Relaxed structures: Fd-3m ZrW2(111) on P6/mmm NbAu2(10-10)

1 cell of ZrW2(111) on 2 of NbAu2(10-10), with [1-10] along [1-213]; the film is strained by +1.6% and −0.2% in the plane and −0.5% along its normal. The learned potential PET-MAD placed the film on the substrate, for up to three pairs of terminations. DFT then relaxed up to 6 Å on each side of the interface, with the rest of the substrate held and the rest of the film rigid, and the same atoms of each slab alone.

The interface (12 Au, 6 Nb, 12 W and 6 Zr atoms), relaxed in r2SCAN+rVV10:
36
Lattice="2.7335 4.6504 0 -2.7335 4.6504 0 0 0 38.4" pbc="T T F"
Au -1.356 4.651 7.309
Au 1.377 4.651 7.309
Au -1.362 2.325 8.672
Au -1.362 6.975 8.672
Nb -2.729 4.655 9.956
Nb 0.005 4.655 9.956
Au 1.366 2.326 11.347
Au 1.366 6.976 11.347
Au -1.367 4.65 12.636
Au 1.367 4.65 12.636
Nb -0.055 2.32 14.038
Nb 0.052 6.979 14.037
Au 1.344 4.638 15.301
Au -1.349 4.661 15.301
Au 1.362 2.324 16.804
Au 1.364 6.975 16.799
Nb 2.73 4.645 17.71
Nb -0.003 4.663 18.205
W -1.357 2.311 19.729
W 1.347 2.312 19.732
W -0.005 0.024 20.082
Zr -0.006 4.587 21.471
W -0.006 7.62 22.032
Zr -0.006 1.485 22.578
W -1.371 3.779 24.205
W 1.359 3.779 24.206
W -0.006 6.099 24.199
Zr -0.007 1.446 25.838
W -0.005 4.544 26.392
Zr -0.005 7.642 26.93
W -0.002 2.994 28.58
W -1.364 5.313 28.584
W 1.36 5.313 28.581
Zr 0.003 7.638 30.155
W -0.001 1.427 30.638
Zr 0 4.531 31.132

The strained slab of Fd-3m ZrW2(111) alone (12 W and 6 Zr atoms), relaxed in r2SCAN+rVV10:
18
Lattice="2.7335 4.6504 0 -2.7335 4.6504 0 0 0 25.6" pbc="T T F"
W -1.41 6.874 7.202
W 1.391 6.878 7.201
W -0.014 9.264 7.205
Zr -0.011 4.565 8.656
W -0.011 7.651 9.288
Zr -0.011 1.466 9.83
W -1.374 3.783 11.465
W 1.352 3.783 11.465
W -0.011 6.099 11.467
Zr -0.012 1.451 13.108
W -0.01 4.549 13.662
Zr -0.01 7.646 14.2
W -0.007 2.998 15.85
W -1.369 5.317 15.854
W 1.355 5.317 15.851
Zr -0.002 7.642 17.425
W -0.006 1.431 17.908
Zr -0.005 4.536 18.402

The interface (12 Au, 6 Nb, 12 W and 6 Zr atoms), relaxed in r2SCAN+rVV10:
36
Lattice="2.7335 4.6504 0 -2.7335 4.6504 0 0 0 38.4" pbc="T T F"
Au -1.356 4.651 7.113
Au 1.377 4.651 7.113
Au -1.362 2.325 8.476
Au -1.362 6.975 8.476
Nb -2.729 4.655 9.76
Nb 0.005 4.655 9.76
Au 1.366 2.326 11.15
Au 1.366 6.976 11.15
Au -1.367 4.65 12.44
Au 1.367 4.65 12.44
Nb -0.004 2.329 13.811
Nb 0 7.001 13.803
Au -1.363 4.667 15.139
Au 1.365 4.666 15.139
Au -1.343 2.332 16.479
Au 1.318 2.332 16.479
Nb -0.013 5.073 18.046
Nb -0.013 8.357 18.322
Zr -0.013 2.083 19.078
W -1.381 4.409 20.588
W 1.353 4.409 20.588
W -0.014 6.741 20.581
Zr -0.014 2.091 22.232
W -0.014 5.189 22.775
Zr -0.014 8.289 23.316
W -0.014 3.634 24.956
W -1.38 5.96 24.955
W 1.353 5.961 24.956
Zr -0.013 8.281 26.61
W -0.012 2.078 27.139
Zr -0.013 5.178 27.695
W -0.009 0.537 29.347
W -1.367 2.848 29.339
W 1.347 2.848 29.338
Zr -0.008 5.18 30.82
W -0.009 8.261 31.302

The strained slab of Fd-3m ZrW2(111) alone (12 W and 6 Zr atoms), relaxed in r2SCAN+rVV10:
18
Lattice="2.7335 4.6504 0 -2.7335 4.6504 0 0 0 25.6" pbc="T T F"
Zr -0.023 2.149 6.727
W -1.414 4.431 8.138
W 1.37 4.43 8.143
W -0.022 6.803 8.12
Zr -0.023 2.118 9.778
W -0.024 5.212 10.299
Zr -0.023 8.311 10.854
W -0.024 3.66 12.488
W -1.389 5.986 12.487
W 1.343 5.987 12.488
Zr -0.022 8.307 14.142
W -0.021 2.104 14.671
Zr -0.022 5.205 15.227
W -0.018 0.563 16.879
W -1.376 2.874 16.872
W 1.337 2.874 16.871
Zr -0.018 5.207 18.352
W -0.018 8.287 18.834

The interface (12 Au, 6 Nb, 12 W and 6 Zr atoms), relaxed in r2SCAN+rVV10:
36
Lattice="2.7335 4.6504 0 -2.7335 4.6504 0 0 0 38.4" pbc="T T F"
Au -1.356 4.651 7.381
Au 1.377 4.651 7.381
Au -1.362 2.325 8.744
Au -1.362 6.975 8.744
Nb -2.729 4.655 10.028
Nb 0.005 4.655 10.028
Au 1.366 2.326 11.419
Au 1.366 6.976 11.419
Au -1.367 4.65 12.708
Au 1.367 4.65 12.708
Nb 0.041 2.333 14.099
Nb -0.045 6.983 14.098
Au -1.369 4.528 15.394
Au 1.364 4.797 15.394
Au 1.363 2.345 16.723
Nb -0.008 0.03 17.869
Nb -0.001 4.68 17.868
Au -1.372 2.409 18.221
Zr -1.372 6.865 19.721
W 1.361 5.239 20.202
Zr -1.372 3.769 20.776
W -0.01 1.385 22.379
W 1.361 3.703 22.391
W -0.001 6.036 22.379
Zr -1.373 3.704 24.02
W -1.373 6.798 24.567
Zr 1.36 5.245 25.108
W -0.004 2.916 26.756
W -1.372 5.241 26.756
W -0.006 7.566 26.757
Zr 1.361 5.235 28.406
W -1.369 3.683 28.927
Zr -1.371 6.78 29.564
W 0.025 4.465 31.011
W 1.36 6.751 31.026
W -0.035 9.116 31.006

The strained slab of Fd-3m ZrW2(111) alone (12 W and 6 Zr atoms), relaxed in r2SCAN+rVV10:
18
Lattice="2.7335 4.6504 0 -2.7335 4.6504 0 0 0 25.6" pbc="T T F"
Zr -1.384 6.849 7.185
W 1.347 5.29 7.693
Zr -1.385 3.725 8.216
W -0.015 1.397 9.771
W 1.348 3.718 9.777
W -0.021 6.047 9.771
Zr -1.385 3.717 11.411
W -1.385 6.818 11.944
Zr 1.347 5.266 12.486
W -0.016 2.937 14.134
W -1.385 5.262 14.134
W -0.019 7.587 14.135
Zr 1.348 5.256 15.784
W -1.382 3.704 16.305
Zr -1.384 6.801 16.942
W 0.012 4.487 18.389
W 1.347 6.772 18.403
W -0.048 9.137 18.384
